Relaxed structures from a DFT study of the step Si-H* + HfCl4 → Si-HfCl3* + HCl on Si0.5Ge0.5(100)-(2×1), with one H on each dimer atom

They can include metastable forms, forms that only their symmetry keeps from distorting, and reference structures, such as a clean host or a free molecule. Many lattices were held, and may come from another functional. Learned potentials proposed many of the starting structures, and made any amorphous part.

A slab (28 Ge, 24 H and 28 Si atoms), relaxed in r2SCAN+rVV10 with the first 32 atoms held:
80
Lattice="11.0667 0 0 0 11.0667 0 0 0 21" pbc="T T F"
H 3.584 6.371 4.75
H 3.598 0.842 4.765
H 9.121 0.841 4.755
H 4.704 1.916 4.771
H 10.257 1.954 4.786
H 0.807 3.582 4.787
H 6.372 3.599 4.766
H 1.93 4.685 4.779
H 7.483 4.721 4.796
H 9.133 6.326 4.794
H 4.724 7.489 4.786
H 10.237 7.505 4.794
H 0.831 9.102 4.799
H 6.342 9.119 4.792
H 1.928 10.234 4.766
H 7.467 10.225 4.768
Ge 2.767 0 5.709
Ge 8.3 0 5.709
Si 0 2.767 5.709
Ge 5.533 2.767 5.709
Ge 2.767 5.533 5.709
Si 8.3 5.533 5.709
Si 0 8.3 5.709
Si 5.533 8.3 5.709
Si 1.383 1.383 7.093
Ge 6.917 1.383 7.093
Si 4.15 4.15 7.093
Ge 9.683 4.15 7.093
Si 1.383 6.917 7.093
Si 6.917 6.917 7.093
Ge 4.15 9.683 7.093
Ge 9.683 9.683 7.093
Si 2.722 2.809 8.424
Si 8.256 8.301 8.44
Ge 11.065 0.046 8.515
Ge 8.333 2.741 8.542
Si 0.054 5.512 8.455
Ge 5.533 5.534 8.475
Ge 2.754 8.278 8.496
Si 5.55 11.047 8.469
Ge 4.115 1.385 9.74
Ge 9.664 6.898 9.742
Si 6.934 4.165 9.818
Si 1.397 9.703 9.814
Si 1.367 4.125 9.888
Ge 6.907 9.665 9.928
Si 9.716 1.399 9.988
Ge 4.162 6.92 9.98
Ge 5.534 2.776 11.125
Si 8.277 5.543 11.118
Ge 11.051 8.325 11.121
Si 2.768 11.054 11.115
Si 0.039 2.762 11.336
Ge 2.727 5.49 11.373
Si 5.538 8.306 11.405
Ge 8.341 11.06 11.398
Si 1.457 1.284 12.577
Ge 9.633 4.235 12.613
Si 6.988 6.837 12.605
Si 4.082 9.777 12.597
Ge 6.827 1.437 12.697
Ge 4.223 4.077 12.711
Ge 1.286 6.986 12.689
Si 9.782 9.61 12.676
Si 0.508 10.595 13.833
Si 4.989 0.455 13.874
Ge 3.252 2.175 13.905
Ge 7.775 3.325 13.927
Si 6.063 5.081 13.878
Si 10.525 6.048 13.9
Ge 8.797 7.782 13.886
Ge 2.266 8.878 13.887
H 0.165 11.01 15.225
H 5.338 0.04 15.264
H 2.821 2.515 15.343
H 5.719 5.495 15.27
H 10.866 5.65 15.297
H 8.368 8.154 15.323
H 2.668 8.537 15.341
H 8.185 2.983 15.378

A slab (28 Ge, 24 H and 28 Si atoms), relaxed in rev-vdW-DF2 with the first 32 atoms held:
80
Lattice="11.0667 0 0 0 11.0667 0 0 0 21" pbc="T T F"
H 3.584 6.371 4.75
H 3.598 0.842 4.765
H 9.121 0.841 4.755
H 4.704 1.916 4.771
H 10.257 1.954 4.786
H 0.807 3.582 4.787
H 6.372 3.599 4.766
H 1.93 4.685 4.779
H 7.483 4.721 4.796
H 9.133 6.326 4.794
H 4.724 7.489 4.786
H 10.237 7.505 4.794
H 0.831 9.102 4.799
H 6.342 9.119 4.792
H 1.928 10.234 4.766
H 7.467 10.225 4.768
Ge 2.767 0 5.709
Ge 8.3 0 5.709
Si 0 2.767 5.709
Ge 5.533 2.767 5.709
Ge 2.767 5.533 5.709
Si 8.3 5.533 5.709
Si 0 8.3 5.709
Si 5.533 8.3 5.709
Si 1.383 1.383 7.093
Ge 6.917 1.383 7.093
Si 4.15 4.15 7.093
Ge 9.683 4.15 7.093
Si 1.383 6.917 7.093
Si 6.917 6.917 7.093
Ge 4.15 9.683 7.093
Ge 9.683 9.683 7.093
Si 2.72 2.811 8.435
Ge 0.003 0.05 8.549
Si 0.062 5.512 8.474
Ge 5.539 5.529 8.501
Ge 2.747 8.277 8.527
Si 8.253 8.294 8.456
Si 5.549 11.047 8.493
Ge 8.335 2.741 8.582
Ge 4.11 1.387 9.782
Ge 9.664 6.894 9.784
Si 1.364 4.118 9.913
Si 6.938 4.169 9.881
Si 1.4 9.707 9.875
Si 9.725 1.403 10.045
Ge 4.168 6.92 10.034
Ge 6.906 9.659 9.967
Ge 5.536 2.775 11.205
Si 8.275 5.547 11.193
Ge 11.05 8.327 11.201
Si 2.771 11.053 11.188
Si 0.054 2.763 11.39
Ge 2.72 5.475 11.434
Si 5.541 8.308 11.477
Ge 8.35 11.054 11.465
Si 1.46 1.287 12.657
Ge 9.645 4.233 12.697
Si 6.985 6.842 12.688
Si 4.09 9.777 12.677
Ge 6.832 1.424 12.804
Ge 4.218 4.077 12.823
Ge 1.29 6.976 12.793
Si 9.784 9.615 12.778
Si 0.501 10.616 13.937
Si 4.988 0.435 13.99
Ge 3.243 2.163 14.028
Si 6.063 5.103 13.993
Si 10.526 6.041 14.025
Ge 8.787 7.789 14.006
Ge 2.277 8.887 14.004
Ge 7.784 3.327 14.054
H 0.151 11.054 15.334
H 5.715 5.545 15.39
H 10.871 5.622 15.429
H 5.341 11.06 15.384
H 2.785 2.499 15.475
H 8.212 2.986 15.525
H 8.331 8.173 15.456
H 2.7 8.551 15.476

A slab (28 Ge, 24 H and 28 Si atoms), relaxed in PBEsol with the first 32 atoms held:
80
Lattice="11.0667 0 0 0 11.0667 0 0 0 21" pbc="T T F"
H 3.584 6.371 4.75
H 3.598 0.842 4.765
H 9.121 0.841 4.755
H 4.704 1.916 4.771
H 10.257 1.954 4.786
H 0.807 3.582 4.787
H 6.372 3.599 4.766
H 1.93 4.685 4.779
H 7.483 4.721 4.796
H 9.133 6.326 4.794
H 4.724 7.489 4.786
H 10.237 7.505 4.794
H 0.831 9.102 4.799
H 6.342 9.119 4.792
H 1.928 10.234 4.766
H 7.467 10.225 4.768
Ge 2.767 0 5.709
Ge 8.3 0 5.709
Si 0 2.767 5.709
Ge 5.533 2.767 5.709
Ge 2.767 5.533 5.709
Si 8.3 5.533 5.709
Si 0 8.3 5.709
Si 5.533 8.3 5.709
Si 1.383 1.383 7.093
Ge 6.917 1.383 7.093
Si 4.15 4.15 7.093
Ge 9.683 4.15 7.093
Si 1.383 6.917 7.093
Si 6.917 6.917 7.093
Ge 4.15 9.683 7.093
Ge 9.683 9.683 7.093
Si 2.719 2.812 8.422
Si 8.253 8.3 8.441
Ge 11.065 0.048 8.523
Si 0.058 5.511 8.457
Ge 5.534 5.533 8.481
Ge 2.752 8.277 8.504
Si 5.55 11.046 8.473
Ge 8.335 2.739 8.553
Ge 4.112 1.386 9.744
Ge 9.663 6.895 9.746
Si 6.937 4.167 9.832
Si 1.398 9.705 9.828
Si 1.365 4.123 9.89
Ge 6.907 9.665 9.936
Si 9.722 1.401 10.004
Ge 4.164 6.919 9.994
Ge 5.535 2.775 11.14
Si 8.277 5.545 11.134
Ge 11.05 8.326 11.138
Si 2.77 11.054 11.131
Si 0.047 2.763 11.346
Ge 2.723 5.484 11.385
Si 5.54 8.307 11.42
Ge 8.346 11.057 11.412
Si 1.461 1.286 12.591
Ge 9.638 4.234 12.626
Si 6.987 6.839 12.619
Si 4.086 9.777 12.609
Ge 6.829 1.434 12.717
Ge 4.222 4.074 12.734
Ge 1.287 6.985 12.71
Si 9.785 9.61 12.699
Si 0.514 10.597 13.845
Si 4.984 0.453 13.89
Ge 3.254 2.167 13.926
Ge 7.777 3.328 13.947
Si 6.069 5.082 13.892
Si 10.52 6.051 13.92
Ge 8.796 7.782 13.908
Ge 2.27 8.884 13.906
H 5.332 0.032 15.293
H 5.726 5.502 15.298
H 10.859 5.647 15.33
H 0.173 11.017 15.251
H 2.82 2.502 15.372
H 8.189 2.99 15.414
H 8.362 8.153 15.358
H 2.673 8.549 15.375

A slab (3 Cl, 28 Ge, 23 H, 1 Hf and 28 Si atoms), relaxed in r2SCAN+rVV10 with the first 32 atoms held:
83
Lattice="11.0667 0 0 0 11.0667 0 0 0 23" pbc="T T F"
H 3.598 0.842 4.765
H 9.121 0.841 4.755
H 4.704 1.916 4.771
H 10.257 1.954 4.786
H 0.807 3.582 4.787
H 6.372 3.599 4.766
H 1.93 4.685 4.779
H 7.483 4.721 4.796
H 9.133 6.326 4.794
H 3.584 6.371 4.75
H 4.724 7.489 4.786
H 10.237 7.505 4.794
H 0.831 9.102 4.799
H 6.342 9.119 4.792
H 1.928 10.234 4.766
H 7.467 10.225 4.768
Ge 2.767 0 5.709
Ge 8.3 0 5.709
Si 0 2.767 5.709
Ge 5.533 2.767 5.709
Ge 2.767 5.533 5.709
Si 8.3 5.533 5.709
Si 0 8.3 5.709
Si 5.533 8.3 5.709
Si 1.383 1.383 7.093
Ge 6.917 1.383 7.093
Si 4.15 4.15 7.093
Ge 9.683 4.15 7.093
Si 1.383 6.917 7.093
Si 6.917 6.917 7.093
Ge 4.15 9.683 7.093
Ge 9.683 9.683 7.093
Si 2.722 2.809 8.424
Si 8.258 8.297 8.439
Ge 11.063 0.05 8.513
Ge 8.332 2.741 8.541
Si 0.055 5.511 8.457
Ge 5.533 5.533 8.475
Ge 2.754 8.276 8.494
Si 5.552 11.045 8.469
Ge 4.117 1.386 9.737
Ge 9.666 6.897 9.746
Si 6.934 4.163 9.82
Si 1.4 9.709 9.805
Si 1.368 4.124 9.89
Ge 6.91 9.661 9.925
Si 9.717 1.403 9.989
Ge 4.158 6.915 9.98
Ge 5.528 2.779 11.126
Si 8.278 5.539 11.12
Ge 11.048 8.341 11.114
Si 2.771 11.053 11.108
Si 0.045 2.761 11.342
Ge 2.726 5.485 11.382
Si 5.537 8.299 11.396
Ge 8.342 11.06 11.393
Si 1.461 1.276 12.576
Ge 9.627 4.227 12.624
Si 6.977 6.823 12.598
Si 4.085 9.771 12.584
Ge 6.825 1.434 12.686
Ge 4.217 4.068 12.727
Ge 1.275 6.995 12.674
Si 9.787 9.618 12.68
Si 0.516 10.595 13.841
Si 4.997 0.441 13.864
Ge 3.256 2.153 13.909
Ge 7.769 3.31 13.933
Si 6.061 5.073 13.889
Si 10.535 6.038 13.93
Ge 8.786 7.783 13.864
Ge 2.275 8.876 13.88
H 0.175 11.025 15.227
H 5.351 0.021 15.251
H 5.724 5.498 15.279
H 8.332 8.157 15.296
H 2.703 8.527 15.324
H 2.828 2.464 15.352
H 8.171 2.942 15.378
Hf 0.007 6.024 16.512
Cl 2.072 5.027 16.739
Cl 0.041 8.253 17.111
Cl 9.367 4.844 17.509

A slab (3 Cl, 28 Ge, 23 H, 1 Hf and 28 Si atoms), relaxed in rev-vdW-DF2 with the first 32 atoms held:
83
Lattice="11.0667 0 0 0 11.0667 0 0 0 23" pbc="T T F"
H 3.598 0.842 4.765
H 9.121 0.841 4.755
H 4.704 1.916 4.771
H 10.257 1.954 4.786
H 0.807 3.582 4.787
H 6.372 3.599 4.766
H 1.93 4.685 4.779
H 7.483 4.721 4.796
H 9.133 6.326 4.794
H 3.584 6.371 4.75
H 4.724 7.489 4.786
H 10.237 7.505 4.794
H 0.831 9.102 4.799
H 6.342 9.119 4.792
H 1.928 10.234 4.766
H 7.467 10.225 4.768
Ge 2.767 0 5.709
Ge 8.3 0 5.709
Si 0 2.767 5.709
Ge 5.533 2.767 5.709
Ge 2.767 5.533 5.709
Si 8.3 5.533 5.709
Si 0 8.3 5.709
Si 5.533 8.3 5.709
Si 1.383 1.383 7.093
Ge 6.917 1.383 7.093
Si 4.15 4.15 7.093
Ge 9.683 4.15 7.093
Si 1.383 6.917 7.093
Si 6.917 6.917 7.093
Ge 4.15 9.683 7.093
Ge 9.683 9.683 7.093
Si 2.718 2.812 8.434
Ge 0.001 0.055 8.546
Si 0.062 5.512 8.477
Ge 5.539 5.528 8.502
Ge 2.746 8.276 8.526
Si 8.255 8.291 8.455
Si 5.55 11.046 8.494
Ge 8.335 2.74 8.582
Ge 4.11 1.39 9.778
Ge 9.664 6.893 9.789
Si 1.366 4.118 9.916
Si 6.938 4.166 9.882
Si 1.403 9.713 9.865
Si 9.727 1.408 10.047
Ge 4.161 6.914 10.034
Ge 6.91 9.656 9.965
Ge 5.527 2.78 11.206
Si 8.276 5.542 11.197
Ge 11.044 8.346 11.192
Si 2.775 11.053 11.18
Si 0.061 2.763 11.398
Ge 2.716 5.47 11.446
Si 5.54 8.301 11.467
Ge 8.352 11.056 11.461
Si 1.467 1.28 12.655
Ge 9.641 4.225 12.713
Si 6.973 6.828 12.681
Si 4.094 9.772 12.661
Ge 6.828 1.422 12.791
Ge 4.212 4.072 12.841
Ge 1.273 6.988 12.779
Si 9.788 9.626 12.783
Si 0.512 10.616 13.944
Si 4.996 0.42 13.98
Ge 3.25 2.141 14.032
Si 6.061 5.097 14.006
Ge 8.774 7.791 13.983
Ge 2.288 8.885 13.994
Ge 7.775 3.312 14.059
Si 10.536 6.032 14.065
H 0.165 0.001 15.337
H 5.72 5.548 15.401
H 8.289 8.178 15.425
H 5.355 11.039 15.371
H 2.793 2.445 15.482
H 8.19 2.939 15.522
H 2.741 8.542 15.455
Hf 0.03 6.022 16.647
Cl 2.115 5.036 16.818
Cl 0.045 8.27 17.217
Cl 9.388 4.822 17.637

A slab (3 Cl, 28 Ge, 23 H, 1 Hf and 28 Si atoms), relaxed in PBEsol with the first 32 atoms held:
83
Lattice="11.0667 0 0 0 11.0667 0 0 0 23" pbc="T T F"
H 3.598 0.842 4.765
H 9.121 0.841 4.755
H 4.704 1.916 4.771
H 10.257 1.954 4.786
H 0.807 3.582 4.787
H 6.372 3.599 4.766
H 1.93 4.685 4.779
H 7.483 4.721 4.796
H 9.133 6.326 4.794
H 3.584 6.371 4.75
H 4.724 7.489 4.786
H 10.237 7.505 4.794
H 0.831 9.102 4.799
H 6.342 9.119 4.792
H 1.928 10.234 4.766
H 7.467 10.225 4.768
Ge 2.767 0 5.709
Ge 8.3 0 5.709
Si 0 2.767 5.709
Ge 5.533 2.767 5.709
Ge 2.767 5.533 5.709
Si 8.3 5.533 5.709
Si 0 8.3 5.709
Si 5.533 8.3 5.709
Si 1.383 1.383 7.093
Ge 6.917 1.383 7.093
Si 4.15 4.15 7.093
Ge 9.683 4.15 7.093
Si 1.383 6.917 7.093
Si 6.917 6.917 7.093
Ge 4.15 9.683 7.093
Ge 9.683 9.683 7.093
Si 2.719 2.812 8.421
Si 8.256 8.297 8.44
Ge 11.064 0.053 8.522
Si 0.059 5.51 8.457
Ge 5.535 5.532 8.482
Ge 2.753 8.275 8.502
Si 5.553 11.043 8.473
Ge 8.335 2.738 8.553
Ge 4.114 1.387 9.739
Ge 9.665 6.894 9.749
Si 6.938 4.165 9.833
Si 1.402 9.711 9.819
Si 1.367 4.122 9.89
Ge 6.911 9.66 9.934
Si 9.722 1.404 10.006
Ge 4.161 6.916 9.994
Ge 5.531 2.777 11.138
Si 8.28 5.542 11.137
Ge 11.047 8.34 11.128
Si 2.774 11.055 11.124
Si 0.052 2.763 11.351
Ge 2.721 5.479 11.391
Si 5.541 8.302 11.413
Ge 8.347 11.056 11.41
Si 1.466 1.281 12.588
Ge 9.634 4.228 12.637
Si 6.98 6.827 12.613
Si 4.089 9.773 12.597
Ge 6.827 1.431 12.709
Ge 4.219 4.068 12.741
Ge 1.274 6.992 12.696
Si 9.791 9.617 12.699
Si 0.523 10.597 13.849
Si 4.988 0.444 13.882
Ge 3.258 2.154 13.926
Si 6.067 5.076 13.897
Ge 8.793 7.779 13.887
Ge 2.276 8.882 13.896
Ge 7.77 3.317 13.951
Si 10.536 6.033 13.963
H 5.34 0.019 15.284
H 5.727 5.503 15.301
H 8.337 8.158 15.332
H 0.182 11.025 15.252
H 2.824 2.481 15.373
H 8.175 2.968 15.416
H 2.695 8.54 15.359
Hf 11.047 6.015 16.55
Cl 2.01 4.97 16.806
Cl 0.056 8.235 17.155
Cl 9.321 4.86 17.529
